Relaxed point defects in AlSb2 (Cmc21)

Each is one defect in a periodic cell, named by the atoms that it adds and removes. Nearby atoms may have rearranged, and its site needn't be the most stable one. Unless it was free, the lattice is the bulk crystal's, which may come from another functional.

One Al vacancy (Al15Sb32, charge +1), loosely relaxed in r2SCAN+rVV10:
47
Lattice="8.6048 0 -6.011 8.6048 0 6.011 2.1512 -14.7345 -6.011" pbc="T T T"
Al 8.628 -10.733 -9.039
Sb 10.776 -6.33 -7.458
Sb 10.785 -10.742 -7.431
Sb 6.464 -13.064 -6.326
Al 6.413 -8.54 -6.154
Al 10.727 -4.03 -6.1
Al 10.85 -8.533 -5.878
Al 15.005 -8.53 -5.885
Sb 10.948 -13.104 -5.773
Sb 14.876 -13.091 -5.761
Sb 8.542 -8.56 -4.557
Sb 12.904 -4.055 -4.569
Sb 4.323 -8.526 -4.521
Sb 8.575 -4.106 -4.51
Sb 4.319 -13.127 -4.437
Sb 8.476 -13.134 -4.318
Sb 17.332 -13.11 -4.294
Sb 12.926 -8.597 -4.216
Sb 12.878 -12.627 -3.594
Sb 8.615 -1.557 -3.209
Sb 4.282 -1.543 -3.193
Sb 12.889 -1.529 -3.216
Al 4.314 -10.779 -3.052
Al 8.591 -10.772 -3.044
Al 8.562 -6.363 -3.016
Al 4.304 -6.304 -3.006
Al 17.249 -6.323 -3.026
Al 12.915 -6.236 -3.026
Sb 11.02 -10.651 -1.92
Sb 14.799 -10.624 -1.916
Sb 10.747 -6.247 -1.519
Sb 15.072 -6.24 -1.51
Sb 6.449 -10.742 -1.419
Sb 6.431 -6.317 -1.439
Sb 2.129 -1.598 -1.277
Sb 6.455 -1.573 -1.311
Sb 10.749 -1.572 -1.295
Sb 15.029 -1.538 -1.303
Sb 10.763 -13.077 -0.293
Al 10.847 -8.544 -0.151
Al 6.468 -3.995 -0.111
Al 10.736 -3.982 -0.098
Al 15.053 -3.966 -0.105
Sb 8.703 -8.534 1.441
Sb 8.605 -4.075 1.501
Sb 12.895 -4.085 1.481
Sb 8.603 -1.517 2.81

One Al vacancy (Al15Sb32, charge -1), relaxed in r2SCAN+rVV10:
47
Lattice="8.6048 0 -6.011 8.6048 0 6.011 2.1512 -14.7345 -6.011" pbc="T T T"
Al 8.516 -10.769 -9.04
Sb 10.747 -10.668 -7.597
Sb 10.759 -6.31 -7.508
Sb 6.478 -13.066 -6.28
Al 10.756 -4.095 -6.056
Sb 10.994 -12.966 -5.952
Al 6.502 -8.517 -6.015
Al 10.78 -8.536 -6.031
Sb 14.847 -12.95 -5.938
Sb 12.909 -8.846 -4.487
Sb 8.64 -8.569 -4.475
Sb 4.312 -8.484 -4.517
Sb 12.917 -4.341 -4.505
Sb 8.568 -4.174 -4.521
Sb 4.334 -13.16 -4.353
Sb 8.604 -13.141 -4.345
Sb 17.213 -13.112 -4.303
Sb 12.905 -11.817 -3.961
Sb 12.914 -1.725 -3.271
Sb 8.584 -1.613 -3.23
Al 4.318 -10.776 -3.135
Sb 4.25 -1.526 -3.123
Al 8.717 -10.822 -3.026
Al 12.905 -6.554 -2.975
Al 8.605 -6.367 -3.001
Al 4.311 -6.296 -3.019
Al 17.192 -6.302 -3.015
Sb 6.495 -10.656 -1.585
Sb 10.945 -10.621 -1.589
Sb 14.877 -10.588 -1.632
Sb 6.451 -6.274 -1.468
Sb 10.752 -6.273 -1.457
Sb 15.052 -6.274 -1.459
Sb 10.769 -1.581 -1.356
Sb 6.46 -1.588 -1.269
Sb 15.003 -1.569 -1.311
Sb 2.153 -1.667 -1.155
Sb 10.742 -13.094 -0.213
Al 6.445 -4.004 -0.076
Al 10.756 -3.955 -0.107
Al 15.028 -3.972 -0.107
Al 6.438 -8.52 -0.012
Al 10.719 -8.514 -0.002
Sb 8.583 -8.516 1.534
Sb 8.614 -4.062 1.51
Sb 12.894 -4.059 1.508
Sb 8.665 -1.532 2.892

One Al vacancy (Al15Sb32, charge -3), relaxed in r2SCAN+rVV10:
47
Lattice="8.6048 0 -6.011 8.6048 0 6.011 2.1512 -14.7345 -6.011" pbc="T T T"
Al 8.58 -10.62 -9.155
Sb 10.766 -10.606 -7.565
Sb 6.455 -10.549 -7.521
Sb 10.754 -6.256 -7.529
Sb 6.452 -13.09 -6.202
Sb 10.768 -13.111 -6.169
Sb 15.072 -13.091 -6.218
Al 10.743 -4.015 -6.104
Al 10.753 -8.443 -6.002
Al 6.345 -8.434 -5.863
Sb 3.979 -8.492 -4.696
Sb 8.606 -8.488 -4.459
Sb 12.902 -8.482 -4.458
Sb 8.594 -4.162 -4.514
Sb 12.902 -4.143 -4.524
Sb 4.32 -13.062 -4.258
Sb 8.595 -13.079 -4.277
Sb 12.932 -13.076 -4.28
Sb 17.193 -13.063 -4.272
Sb 4.311 -1.61 -3.211
Sb 8.611 -1.599 -3.223
Sb 12.909 -1.593 -3.199
Al 4.344 -10.612 -3.147
Al 4.314 -6.43 -3.073
Al 17.188 -6.438 -3.059
Al 8.726 -10.731 -2.991
Al 12.811 -10.728 -2.994
Al 8.699 -6.309 -2.908
Al 12.802 -6.295 -2.921
Sb 6.473 -10.545 -1.516
Sb 6.441 -6.298 -1.486
Sb 15.054 -6.293 -1.49
Sb 10.77 -10.474 -1.302
Sb 10.755 -6.463 -1.292
Sb 2.144 -1.617 -1.29
Sb 6.459 -1.634 -1.293
Sb 10.744 -1.623 -1.283
Sb 15.062 -1.63 -1.284
Sb 10.772 -13.108 -0.184
Al 10.743 -4.071 -0.18
Al 6.456 -4.033 -0.099
Al 15.046 -4.031 -0.098
Al 6.557 -8.436 0.153
Sb 8.922 -8.49 1.322
Sb 8.614 -4.172 1.485
Sb 12.884 -4.159 1.478
Sb 8.604 -1.621 2.795

One Sb vacancy (Al16Sb31, charge +1), relaxed in r2SCAN+rVV10:
47
Lattice="8.6048 0 -6.011 8.6048 0 6.011 2.1512 -14.7345 -6.011" pbc="T T T"
Al 8.666 -10.869 -8.922
Sb 6.301 -10.797 -7.678
Sb 10.785 -6.252 -7.479
Sb 10.897 -10.745 -7.368
Sb 6.567 -13.249 -6.206
Al 6.463 -8.609 -6.054
Al 10.809 -8.457 -5.994
Al 10.78 -4.02 -6.023
Sb 14.966 -13.243 -5.821
Sb 11.626 -12.702 -5.321
Sb 8.624 -8.647 -4.488
Sb 8.625 -4.159 -4.456
Sb 12.947 -4.116 -4.464
Sb 4.373 -8.564 -4.436
Sb 12.917 -8.496 -4.405
Sb 8.8 -13.209 -4.343
Sb 17.288 -13.256 -4.166
Sb 4.46 -13.226 -4.236
Al 12.651 -10.925 -3.315
Sb 8.633 -1.604 -3.162
Sb 12.942 -1.548 -3.176
Sb 4.305 -1.572 -3.123
Al 8.607 -10.91 -3.005
Al 4.386 -10.83 -3.005
Al 8.61 -6.422 -2.99
Al 4.359 -6.333 -2.96
Al 17.225 -6.304 -2.972
Al 12.928 -6.295 -2.909
Sb 6.503 -10.84 -1.371
Sb 10.759 -10.741 -1.435
Sb 6.497 -6.363 -1.408
Sb 10.749 -6.306 -1.422
Sb 15.094 -6.286 -1.409
Sb 10.788 -1.565 -1.254
Sb 15.067 -1.578 -1.25
Sb 2.156 -1.609 -1.199
Sb 6.488 -1.62 -1.247
Al 6.474 -4.043 -0.071
Al 10.768 -3.99 -0.059
Sb 10.837 -13.241 -0.037
Al 15.081 -3.997 -0.015
Al 6.496 -8.586 0.112
Al 10.801 -8.527 0.087
Sb 8.616 -4.088 1.527
Sb 12.916 -4.108 1.541
Sb 8.67 -8.599 1.643
Sb 8.648 -1.533 2.865

One Sb vacancy (Al16Sb31, charge -1), relaxed in r2SCAN+rVV10:
47
Lattice="8.6048 0 -6.011 8.6048 0 6.011 2.1512 -14.7345 -6.011" pbc="T T T"
Al 8.63 -10.76 -8.99
Sb 10.769 -6.238 -7.515
Sb 10.808 -10.653 -7.43
Sb 6.482 -13.107 -6.263
Al 10.786 -4.009 -6.078
Al 6.462 -8.53 -6.041
Al 10.79 -8.429 -5.999
Sb 14.695 -12.786 -5.473
Sb 11.198 -12.748 -5.49
Sb 8.606 -8.587 -4.473
Sb 12.927 -8.566 -4.46
Sb 4.336 -8.511 -4.463
Sb 12.941 -4.173 -4.504
Sb 8.621 -4.143 -4.523
Sb 4.357 -13.135 -4.305
Sb 8.585 -13.138 -4.294
Sb 17.276 -13.105 -4.208
Al 12.92 -11.163 -3.678
Sb 8.64 -1.581 -3.229
Sb 12.927 -1.593 -3.229
Sb 4.299 -1.511 -3.164
Al 17.233 -6.289 -3.052
Al 4.347 -10.783 -3.023
Al 8.633 -10.835 -2.977
Al 12.931 -6.358 -2.967
Al 4.336 -6.275 -3.013
Al 8.625 -6.347 -3.026
Sb 10.955 -10.701 -1.658
Sb 14.906 -10.636 -1.681
Sb 15.1 -6.265 -1.464
Sb 6.491 -6.212 -1.476
Sb 10.765 -6.246 -1.455
Sb 6.468 -10.684 -1.384
Sb 6.498 -1.525 -1.292
Sb 10.776 -1.517 -1.301
Sb 15.036 -1.546 -1.276
Sb 2.183 -1.6 -1.208
Sb 10.76 -13.142 -0.168
Al 10.825 -8.535 -0.051
Al 15.078 -3.962 -0.104
Al 6.468 -3.93 -0.098
Al 10.768 -3.922 -0.104
Al 6.468 -8.427 0.019
Sb 8.674 -8.534 1.507
Sb 12.924 -4.058 1.489
Sb 8.622 -4.036 1.501
Sb 8.655 -1.503 2.877

One Sb vacancy (Al16Sb31, charge -3), loosely relaxed in r2SCAN+rVV10:
47
Lattice="8.6048 0 -6.011 8.6048 0 6.011 2.1512 -14.7345 -6.011" pbc="T T T"
Al 8.777 -10.685 -8.99
Sb 6.488 -10.639 -7.563
Sb 10.753 -6.302 -7.459
Sb 10.79 -11.002 -7.308
Sb 6.574 -13.121 -6.113
Al 10.784 -8.645 -6.119
Al 10.788 -4.009 -6.105
Sb 14.968 -13.121 -6.031
Al 6.474 -8.484 -6.013
Sb 8.596 -4.139 -4.559
Sb 12.55 -13.136 -4.527
Sb 8.644 -8.576 -4.501
Sb 12.883 -8.573 -4.464
Sb 4.315 -8.497 -4.486
Sb 12.916 -4.086 -4.489
Sb 8.718 -13.219 -4.272
Sb 4.335 -13.064 -4.324
Sb 17.212 -13.021 -4.258
Sb 8.612 -1.573 -3.242
Sb 4.297 -1.46 -3.196
Sb 12.992 -1.418 -3.217
Al 8.581 -10.886 -3.067
Al 12.919 -10.949 -3.102
Al 12.903 -6.323 -3.051
Al 4.2 -10.736 -2.991
Al 4.286 -6.286 -3.01
Al 8.602 -6.345 -3.05
Al 17.222 -6.236 -3.019
Sb 6.438 -10.633 -1.499
Sb 10.768 -10.566 -1.531
Sb 6.46 -6.242 -1.482
Sb 10.751 -6.18 -1.499
Sb 15.05 -6.243 -1.486
Sb 6.494 -1.54 -1.282
Sb 10.758 -1.472 -1.327
Sb 2.18 -1.586 -1.244
Sb 15.063 -1.545 -1.225
Sb 10.734 -13.066 -0.159
Al 15.006 -3.969 -0.095
Al 6.441 -3.948 -0.098
Al 10.762 -3.883 -0.131
Al 6.428 -8.469 0.021
Al 10.755 -8.391 0.003
Sb 8.601 -8.457 1.537
Sb 12.869 -4.066 1.515
Sb 8.617 -4.025 1.479
Sb 8.639 -1.456 2.861

One interstitial Al atom (Al17Sb32, charge +1), loosely relaxed in r2SCAN+rVV10:
49
Lattice="8.6048 0 -6.011 8.6048 0 6.011 2.1512 -14.7345 -6.011" pbc="T T T"
Al 8.618 -10.675 -8.965
Sb 6.425 -10.65 -7.488
Sb 10.808 -10.647 -7.483
Sb 10.737 -6.242 -7.477
Sb 15.004 -13.101 -6.307
Sb 6.47 -13.192 -6.178
Sb 10.755 -13.197 -6.19
Al 10.741 -3.981 -6.078
Al 6.442 -8.432 -6.006
Al 10.749 -8.436 -5.991
Al 6.451 -0.877 -4.755
Sb 17.214 -12.906 -4.489
Sb 4.296 -8.49 -4.48
Sb 8.592 -8.523 -4.485
Sb 12.912 -8.483 -4.489
Sb 8.598 -4.193 -4.51
Sb 12.875 -4.111 -4.482
Sb 4.279 -13.161 -4.295
Sb 8.61 -13.189 -4.259
Sb 12.936 -13.151 -4.306
Sb 12.813 -1.548 -3.235
Al 4.296 -10.763 -3.131
Al 8.619 -10.789 -3.111
Al 12.937 -10.755 -3.136
Sb 4.312 -1.675 -3.096
Sb 8.595 -1.698 -3.138
Al 4.293 -6.32 -2.962
Al 8.579 -6.349 -2.972
Al 12.889 -6.306 -2.983
Al 17.196 -6.306 -2.987
Sb 6.449 -10.574 -1.574
Sb 10.789 -10.569 -1.574
Sb 10.739 -6.24 -1.474
Sb 15.045 -6.231 -1.475
Sb 15.105 -1.666 -1.458
Sb 6.442 -6.231 -1.443
Sb 6.463 -1.613 -1.185
Sb 10.81 -1.545 -1.171
Sb 2.097 -1.555 -1.149
Sb 10.836 -13.098 -0.296
Al 10.758 -3.973 -0.085
Al 15.054 -3.97 -0.058
Al 6.452 -8.44 0.011
Al 10.758 -8.432 0.013
Al 6.446 -3.992 -0.004
Sb 8.604 -8.509 1.539
Sb 12.902 -4.158 1.504
Sb 8.635 -4.126 1.512
Sb 8.772 -1.56 2.722

One interstitial Al atom (Al17Sb32, charge +3), loosely relaxed in r2SCAN+rVV10:
49
Lattice="8.6048 0 -6.011 8.6048 0 6.011 2.1512 -14.7345 -6.011" pbc="T T T"
Al 8.613 -10.62 -8.964
Sb 6.403 -10.706 -7.533
Sb 10.817 -10.663 -7.523
Sb 10.755 -6.228 -7.432
Sb 14.975 -13.086 -6.416
Sb 6.522 -13.23 -6.225
Sb 10.709 -13.201 -6.237
Al 10.844 -3.925 -6.099
Al 6.444 -8.513 -6.017
Al 10.76 -8.461 -5.997
Sb 17.223 -12.752 -4.672
Sb 8.654 -4.22 -4.572
Al 6.462 -0.626 -4.644
Sb 4.299 -8.531 -4.495
Sb 8.595 -8.525 -4.509
Sb 12.922 -8.47 -4.51
Sb 4.278 -13.246 -4.403
Sb 12.924 -13.197 -4.397
Sb 12.873 -4.032 -4.368
Sb 8.614 -13.178 -4.268
Al 4.285 -10.834 -3.187
Al 12.934 -10.778 -3.205
Al 8.612 -10.775 -3.126
Sb 4.475 -1.837 -3.098
Sb 8.435 -1.825 -3.082
Sb 12.904 -1.436 -3.088
Al 8.615 -6.357 -2.98
Al 12.854 -6.303 -2.961
Al 17.252 -6.249 -2.993
Al 4.29 -6.381 -2.932
Sb 6.419 -10.551 -1.629
Sb 10.806 -10.529 -1.638
Sb 15.063 -6.356 -1.538
Sb 6.469 -6.198 -1.455
Sb 10.72 -6.207 -1.422
Sb 10.674 -1.47 -1.272
Sb 2.267 -1.475 -1.244
Sb 15.042 -1.802 -1.138
Sb 6.443 -1.694 -1.068
Sb 10.859 -13.073 -0.425
Al 10.676 -3.902 -0.082
Al 6.455 -8.419 -0.013
Al 10.76 -8.433 0.017
Al 15.041 -4.21 -0.021
Al 6.451 -4.063 0.136
Sb 8.603 -8.462 1.52
Sb 12.848 -4.259 1.467
Sb 8.638 -3.96 1.644
Sb 8.62 -1.38 2.984

One interstitial Al atom (Al17Sb32, charge -1), loosely relaxed in r2SCAN+rVV10:
49
Lattice="8.6048 0 -6.011 8.6048 0 6.011 2.1512 -14.7345 -6.011" pbc="T T T"
Sb 12.478 -13.278 -9.99
Al 8.595 -10.725 -9.073
Sb 10.753 -10.657 -7.467
Sb 6.448 -10.539 -7.496
Sb 10.744 -6.216 -7.461
Sb 7.317 -13.174 -6.754
Sb 15.017 -13.129 -6.222
Sb 10.821 -13.199 -6.031
Al 10.77 -8.439 -6.01
Al 10.748 -3.984 -6.007
Al 6.477 -8.394 -5.949
Sb 12.917 -8.489 -4.465
Sb 12.911 -4.166 -4.494
Sb 8.594 -4.127 -4.457
Sb 17.172 -13.094 -4.354
Sb 4.307 -8.511 -4.449
Sb 8.639 -8.492 -4.448
Sb 8.612 -13.166 -4.185
Sb 13.007 -13.163 -4.184
Sb 8.59 -1.534 -3.207
Al 4.283 -10.809 -3.069
Al 12.935 -10.754 -3.063
Al 8.614 -10.747 -3.056
Sb 12.936 -1.657 -3.098
Sb 4.372 -1.53 -3.141
Al 4.272 -6.278 -3.007
Al 8.603 -6.305 -2.957
Al 17.188 -6.289 -2.963
Al 12.907 -6.313 -2.94
Sb 6.438 -10.584 -1.519
Sb 10.785 -10.573 -1.51
Sb 6.424 -6.221 -1.474
Sb 10.753 -6.183 -1.432
Sb 15.052 -6.192 -1.411
Sb 2.218 -1.6 -1.192
Sb 6.48 -1.583 -1.172
Sb 10.7 -1.504 -1.222
Sb 15.193 -1.49 -1.18
Sb 10.727 -13.135 -0.218
Al 10.729 -3.901 -0.051
Al 6.46 -8.413 0.014
Al 10.78 -8.394 0.014
Al 6.452 -3.983 -0.042
Al 15.08 -3.898 -0.047
Al 3.542 -0.018 0.684
Sb 8.629 -8.466 1.531
Sb 8.589 -4.107 1.534
Sb 12.904 -4.056 1.516
Sb 8.61 -1.542 2.777

One interstitial Al atom (Al17Sb32, charge -3), loosely relaxed in r2SCAN+rVV10:
49
Lattice="8.6048 0 -6.011 8.6048 0 6.011 2.1512 -14.7345 -6.011" pbc="T T T"
Al 8.763 -10.841 -9.03
Sb 6.524 -10.658 -7.574
Sb 10.833 -6.23 -7.573
Sb 10.884 -10.552 -7.47
Sb 14.468 -14.471 -6.251
Sb 10.66 -13.138 -6.226
Al 6.52 -8.468 -6.07
Al 10.714 -4.057 -6.051
Al 10.808 -8.382 -5.999
Sb 6.33 -13.027 -5.894
Sb 13 -4.159 -4.655
Sb 17.05 -12.989 -4.551
Sb 13.04 -8.547 -4.578
Sb 4.386 -8.485 -4.497
Sb 8.651 -8.534 -4.499
Sb 8.653 -3.96 -4.384
Sb 12.693 -13.387 -4.17
Sb 8.642 -13.106 -4.185
Sb 4.172 -13.07 -3.987
Sb 7.496 -0.91 -3.834
Sb 12.898 -1.652 -3.286
Al 13.042 -10.876 -3.236
Al 17.312 -6.404 -3.139
Al 8.653 -6.269 -3.134
Al 13.004 -6.342 -3.093
Al 4.416 -6.246 -3.052
Al 8.591 -10.732 -2.988
Al 4.504 -10.669 -2.939
Sb 4.072 -0.491 -2.262
Sb 10.904 -10.624 -1.613
Sb 10.824 -6.256 -1.589
Sb 15.179 -6.307 -1.599
Sb 10.588 -1.74 -1.556
Sb 6.555 -6.24 -1.511
Sb 15.1 -1.755 -1.402
Sb 6.564 -10.907 -1.304
Sb 6.622 -1.307 -1.101
Sb 1.794 -1.599 -0.981
Al 6.566 -8.549 -0.168
Al 10.915 -3.992 -0.164
Al 6.553 -3.885 -0.245
Sb 10.842 -13.094 -0.129
Al 10.872 -8.456 -0.074
Al 15.242 -4.126 -0.112
Sb 8.694 -8.63 1.439
Sb 8.711 -4.22 1.357
Sb 13.037 -4.114 1.387
Al 13.556 -1.49 1.446
Sb 8.703 -1.693 2.73

One interstitial Al atom (Al17Sb32, charge +2, atomic moments summing to 0.4 μB), loosely relaxed in r2SCAN+rVV10:
49
Lattice="8.6048 0 -6.011 8.6048 0 6.011 2.1512 -14.7345 -6.011" pbc="T T T"
Al 8.615 -10.655 -8.972
Sb 6.413 -10.684 -7.519
Sb 10.813 -10.655 -7.514
Sb 10.745 -6.233 -7.451
Sb 14.986 -13.086 -6.396
Sb 6.494 -13.219 -6.218
Sb 10.737 -13.202 -6.234
Al 10.788 -3.961 -6.065
Al 6.445 -8.48 -6.016
Al 10.753 -8.451 -6.001
Al 6.464 -0.721 -4.684
Sb 17.222 -12.812 -4.63
Sb 4.299 -8.504 -4.491
Sb 8.595 -8.522 -4.5
Sb 12.916 -8.477 -4.506
Sb 8.619 -4.197 -4.52
Sb 4.274 -13.202 -4.365
Sb 12.938 -13.181 -4.374
Sb 12.877 -4.074 -4.409
Sb 8.615 -13.191 -4.284
Al 4.287 -10.797 -3.176
Al 12.94 -10.773 -3.189
Al 8.618 -10.788 -3.135
Sb 4.394 -1.731 -3.098
Sb 8.52 -1.739 -3.098
Sb 12.863 -1.494 -3.142
Al 8.595 -6.352 -2.972
Al 12.866 -6.31 -2.966
Al 17.228 -6.281 -2.994
Al 4.293 -6.349 -2.94
Sb 6.434 -10.552 -1.623
Sb 10.803 -10.544 -1.624
Sb 15.056 -6.305 -1.511
Sb 6.457 -6.207 -1.442
Sb 10.725 -6.222 -1.439
Sb 15.057 -1.762 -1.259
Sb 2.174 -1.525 -1.159
Sb 10.756 -1.517 -1.195
Sb 6.451 -1.648 -1.122
Sb 10.859 -13.085 -0.392
Al 10.721 -3.941 -0.062
Al 6.453 -8.429 -0.007
Al 10.76 -8.436 0.011
Al 15.044 -4.124 -0.025
Al 6.448 -4.019 0.075
Sb 8.603 -8.493 1.523
Sb 12.879 -4.2 1.506
Sb 8.633 -4.033 1.595
Sb 8.672 -1.468 2.901

One interstitial Sb atom (Al16Sb33, charge +1), loosely relaxed in r2SCAN+rVV10:
49
Lattice="8.6048 0 -6.011 8.6048 0 6.011 2.1512 -14.7345 -6.011" pbc="T T T"
Al 8.654 -10.69 -9.135
Sb 6.464 -10.602 -7.553
Sb 10.794 -10.52 -7.532
Sb 10.742 -6.204 -7.473
Sb 9.84 -13.106 -6.816
Sb 15.146 -13.103 -6.242
Sb 6.313 -13.108 -6.134
Al 10.777 -3.939 -6.091
Al 6.447 -8.408 -6.041
Al 10.733 -8.381 -5.976
Sb 8.592 -4.032 -4.551
Sb 4.296 -8.491 -4.517
Sb 8.576 -8.423 -4.49
Sb 12.911 -8.445 -4.509
Sb 12.906 -4.112 -4.494
Sb 17.309 -13.068 -4.408
Sb 4.175 -13.14 -4.268
Sb 8.481 -13.077 -4.289
Sb 13.421 -13.2 -3.977
Sb 13.048 -1.504 -3.352
Sb 4.345 -1.551 -3.188
Sb 8.533 -1.496 -3.232
Al 4.29 -10.752 -3.114
Al 8.598 -10.68 -3.116
Al 12.898 -10.703 -3.126
Al 4.271 -6.314 -2.999
Al 12.896 -6.281 -2.96
Al 8.591 -6.216 -3.026
Al 17.21 -6.246 -2.999
Sb 10.761 -10.571 -1.561
Sb 6.444 -10.577 -1.548
Sb 6.443 -6.194 -1.511
Sb 10.719 -6.19 -1.469
Sb 15.061 -6.191 -1.476
Sb 10.824 -1.677 -1.49
Sb 6.449 -1.613 -1.222
Sb 2.26 -1.531 -1.19
Sb 14.9 -1.521 -1.144
Sb 10.802 -13.128 -0.318
Al 15.007 -3.956 -0.061
Al 6.442 -8.39 -0.04
Al 10.731 -8.408 -0.002
Al 6.447 -3.994 -0.044
Al 10.758 -3.954 -0.03
Sb 9.488 -0.079 0.576
Sb 8.568 -8.428 1.502
Sb 12.89 -4.116 1.539
Sb 8.605 -4.028 1.535
Sb 8.568 -1.602 3.099

One interstitial Sb atom (Al16Sb33, charge +3), loosely relaxed in r2SCAN+rVV10:
49
Lattice="8.6048 0 -6.011 8.6048 0 6.011 2.1512 -14.7345 -6.011" pbc="T T T"
Al 8.746 -10.638 -9.104
Sb 10.905 -10.699 -7.537
Sb 6.726 -10.516 -7.363
Sb 10.849 -6.28 -7.408
Sb 5.519 -13.635 -6.871
Sb 10.098 -13.363 -6.684
Sb 14.994 -13.202 -6.194
Al 10.885 -8.532 -5.929
Al 6.583 -8.31 -5.91
Al 10.797 -4.059 -5.937
Sb 7.734 -12.4 -5.366
Sb 4.385 -8.555 -4.472
Sb 4.178 -13.3 -4.367
Sb 13.042 -8.616 -4.385
Sb 8.733 -8.48 -4.409
Sb 8.611 -4.064 -4.439
Sb 12.979 -4.072 -4.439
Sb 17.012 -13.082 -4.174
Sb 10.434 -13.547 -3.845
Sb 13.251 -13.263 -3.833
Sb 4.422 -1.689 -3.311
Al 4.414 -10.874 -3.157
Al 8.718 -10.839 -3.15
Sb 12.917 -1.511 -3.161
Sb 8.637 -1.529 -3.132
Al 4.359 -6.376 -2.955
Al 13.002 -6.332 -2.992
Al 8.674 -6.281 -2.93
Al 17.307 -6.255 -2.932
Al 13.044 -10.809 -2.781
Sb 6.561 -10.737 -1.571
Sb 10.85 -6.263 -1.473
Sb 15.141 -6.173 -1.465
Sb 10.757 -10.702 -1.401
Sb 6.5 -6.305 -1.435
Sb 2.322 -1.699 -1.344
Sb 6.429 -1.645 -1.268
Sb 10.775 -1.566 -1.218
Sb 14.973 -1.501 -1.151
Al 6.464 -4.026 -0.065
Al 10.835 -3.987 -0.097
Sb 10.509 -13.229 -0.047
Al 6.527 -8.546 0.006
Al 10.837 -8.433 0.034
Al 15.098 -3.959 -0.04
Sb 8.683 -8.407 1.504
Sb 12.95 -4.241 1.485
Sb 8.66 -4.106 1.452
Sb 8.558 -1.669 3.009

One interstitial Sb atom (Al16Sb33, charge -1), relaxed in r2SCAN+rVV10:
49
Lattice="8.6048 0 -6.011 8.6048 0 6.011 2.1512 -14.7345 -6.011" pbc="T T T"
Sb 12.626 -13.303 -9.775
Al 8.716 -10.73 -9.285
Sb 5.75 -13.266 -7.548
Sb 10.759 -6.154 -7.526
Sb 10.621 -10.485 -7.444
Sb 10.554 -13.079 -6.268
Sb 15.115 -13.144 -6.215
Al 6.463 -8.659 -5.987
Al 10.646 -8.285 -5.994
Al 10.796 -3.997 -5.982
Sb 6.374 -12.173 -5.029
Sb 12.827 -8.398 -4.559
Sb 8.621 -4.189 -4.451
Sb 12.816 -13.111 -4.428
Sb 4.346 -8.569 -4.406
Sb 8.584 -8.597 -4.392
Sb 12.968 -4.059 -4.427
Sb 17.279 -13.174 -4.308
Sb 8.778 -13.335 -3.979
Al 12.801 -10.699 -3.249
Sb 8.656 -1.634 -3.121
Al 4.34 -6.29 -3.014
Al 12.96 -6.277 -2.971
Al 17.171 -6.263 -2.967
Sb 12.951 -1.539 -3.038
Sb 4.359 -1.381 -3.029
Al 8.713 -10.861 -2.926
Al 4.207 -10.791 -2.897
Al 8.597 -6.366 -2.94
Sb 15.072 -10.462 -1.957
Sb 6.473 -10.602 -1.469
Sb 10.795 -6.189 -1.475
Sb 10.878 -10.585 -1.405
Sb 15.066 -6.346 -1.373
Sb 6.447 -6.195 -1.423
Sb 10.76 -1.606 -1.162
Sb 6.535 -1.512 -1.164
Sb 2.194 -1.594 -1.122
Sb 15.114 -1.642 -1.135
Sb 10.995 -13.157 -0.134
Al 6.454 -8.403 0.039
Al 10.859 -8.357 0.02
Al 15.064 -4.055 -0.013
Al 10.802 -3.987 0.025
Al 6.476 -3.919 -0.04
Sb 8.671 -8.402 1.469
Sb 8.609 -4.077 1.556
Sb 12.95 -4.044 1.601
Sb 8.658 -1.552 2.959

One interstitial Sb atom (Al16Sb33, charge -3), relaxed in r2SCAN+rVV10:
49
Lattice="8.6048 0 -6.011 8.6048 0 6.011 2.1512 -14.7345 -6.011" pbc="T T T"
Al 8.648 -10.791 -9.132
Sb 6.512 -10.565 -7.586
Sb 10.781 -10.572 -7.553
Al 10.914 -3.944 -6.364
Sb 6.367 -13.084 -6.189
Sb 10.677 -13.116 -6.189
Sb 14.965 -13.107 -6.212
Al 6.526 -8.368 -6.1
Al 10.752 -8.384 -6.064
Sb 8.69 -4.35 -5.041
Sb 7.904 -1.482 -4.65
Sb 12.927 -8.55 -4.581
Sb 4.367 -8.546 -4.59
Sb 12.86 -4.203 -4.572
Sb 8.632 -8.408 -4.476
Sb 17.139 -13.204 -4.258
Sb 4.204 -13.199 -4.185
Sb 12.84 -13.185 -4.211
Sb 8.512 -13.142 -4.217
Sb 12.742 -1.587 -3.382
Al 4.313 -10.771 -3.105
Al 12.935 -10.77 -3.106
Al 8.638 -10.723 -3.138
Al 4.408 -6.359 -3.129
Al 12.845 -6.384 -3.096
Al 17.215 -6.307 -3.062
Al 8.632 -6.117 -3.06
Sb 4.607 -1.481 -3.137
Sb 8.494 -2.631 -2.161
Sb 6.493 -10.566 -1.573
Sb 10.791 -10.555 -1.563
Sb 2.242 -6.265 -1.641
Sb 15.002 -6.198 -1.611
Sb 6.487 -6.135 -1.502
Sb 10.776 -6.113 -1.488
Sb 15.011 -1.533 -1.524
Sb 2.24 -1.483 -1.322
Sb 10.892 -1.417 -1.143
Sb 6.277 -1.301 -0.77
Sb 10.733 -13.144 -0.208
Al 15.017 -3.885 -0.238
Al 6.5 -8.383 -0.068
Al 10.784 -8.363 -0.065
Al 6.448 -3.87 -0.04
Al 10.902 -3.856 -0.02
Sb 8.671 -4.132 1.437
Sb 8.642 -8.522 1.481
Sb 13.043 -4.097 1.529
Sb 8.725 -1.559 2.713
